Relaxed crystal structures

LaTeCl (P4/nmm), relaxed in r2SCAN:
{"group": "P4/nmm", "origin": 2, "cell": {"a": 4.562, "c": 8.313}, "sites": [["La", "2c", 0.25, 0.25, 0.2413], ["Te", "2c", 0.25, 0.25, 0.6387], ["Cl", "2a", 0.75, 0.25, 0]]}

LaTeCl (Pnma), relaxed in r2SCAN:
{"group": "Pnma", "cell": {"a": 8.004, "b": 4.546, "c": 9.47}, "sites": [["La", "4c", 0.2617, 0.25, 0.1309], ["Cl", "4c", 0.135, 0.25, 0.4409], ["Te", "4c", 0.0381, 0.25, 0.8312]]}

LaTeBr (Pnma), relaxed in r2SCAN:
{"group": "Pnma", "cell": {"a": 8.196, "b": 4.623, "c": 9.751}, "sites": [["La", "4c", 0.2499, 0.25, 0.1344], ["Br", "4c", 0.1363, 0.25, 0.4403], ["Te", "4c", 0.0398, 0.25, 0.8316]]}

LaTeF (P-6m2), relaxed in r2SCAN:
{"group": "P-6m2", "cell": {"a": 4.307, "c": 4.554}, "sites": [["La", "1a", 0, 0, 0], ["F", "1c", "1/3", "2/3", 0], ["Te", "1f", "2/3", "1/3", 0.5]]}

LaTeI (P21/c), relaxed in r2SCAN:
{"group": "P2_1/c", "cell": {"a": 7.781, "b": 7.956, "c": 7.981, "beta": 100.66}, "sites": [["La", "4e", 0.315, 0.0476, 0.205], ["I", "4e", 0.0723, 0.3544, 0.32], ["Te", "4e", 0.4283, 0.7607, 0.4891]]}

LaPoI (P21/c), relaxed in r2SCAN:
{"group": "P2_1/c", "cell": {"a": 7.886, "b": 8.013, "c": 8.193, "beta": 101.3}, "sites": [["La", "4e", 0.3109, 0.0537, 0.2033], ["I", "4e", 0.0641, 0.3364, 0.3374], ["Po", "4e", 0.4215, 0.7598, 0.4873]]}
